Relaxed surfaces of Tm2Hg (I4/mmm)

Miller indices refer to the conventional cell with roughly a = 3.6 Å, c = 12.0 Å. A slab's termination, or an adsorbate's site, needn't be the most stable one. Unless it was free, the lattice is the bulk crystal's, which may come from another functional.

A (103) slab (4 Hg and 8 Tm atoms, net moment 3.6 μB), relaxed in r2SCAN+rVV10:
12
Lattice="3.5327 0 0 -1.7664 8.1579 0 0 0 23.5806" pbc="T T F"
Tm 0 6.221 7.627
Hg 1.766 3.72 7.871
Tm 0 1.118 7.957
Tm 0 3.892 10.347
Hg 1.766 1.331 10.475
Tm 1.766 6.875 10.485
Tm 0 1.535 13.096
Hg 0 7.08 13.105
Tm 1.766 4.518 13.233
Tm 1.766 7.292 15.623
Hg 0 4.691 15.709
Tm 1.766 2.189 15.954

A (102) slab (14 Hg and 28 Tm atoms, net moment 12.3 μB), relaxed in r2SCAN+rVV10:
42
Lattice="3.5327 0 0 0 28.552 0 0 0 26.0441" pbc="T T F"
Hg 0 0.618 7.902
Tm 1.766 11.695 8.377
Tm 1.766 26.261 8.383
Tm 0 8.713 8.568
Tm 0 23.234 8.624
Hg 1.766 6.264 9.25
Hg 1.766 20.785 9.297
Tm 0 3.688 9.622
Tm 0 18.207 9.859
Tm 1.766 0.717 10.233
Tm 1.766 15.113 10.152
Hg 0 12.664 10.6
Hg 0 26.72 10.79
Tm 1.766 9.984 11.237
Tm 1.766 24.271 11.372
Tm 0 7.011 11.631
Tm 0 21.326 11.71
Hg 1.766 4.465 12.102
Hg 1.766 18.822 12.292
Tm 0 2.019 12.808
Tm 0 16.286 12.847
Tm 1.766 13.285 13.197
Tm 1.766 27.551 13.236
Hg 0 10.749 13.752
Hg 0 25.106 13.943
Tm 1.766 8.245 14.335
Tm 1.766 22.56 14.413
Tm 0 5.299 14.672
Tm 0 19.587 14.807
Hg 1.766 2.85 15.255
Hg 1.766 16.906 15.444
Tm 0 0.301 15.811
Tm 0 14.458 15.893
Tm 1.766 11.363 16.185
Tm 1.766 25.883 16.423
Hg 0 8.786 16.747
Hg 0 23.307 16.794
Tm 1.766 6.337 17.42
Tm 1.766 20.858 17.476
Tm 0 3.309 17.661
Tm 0 17.876 17.667
Hg 1.766 0.401 18.142
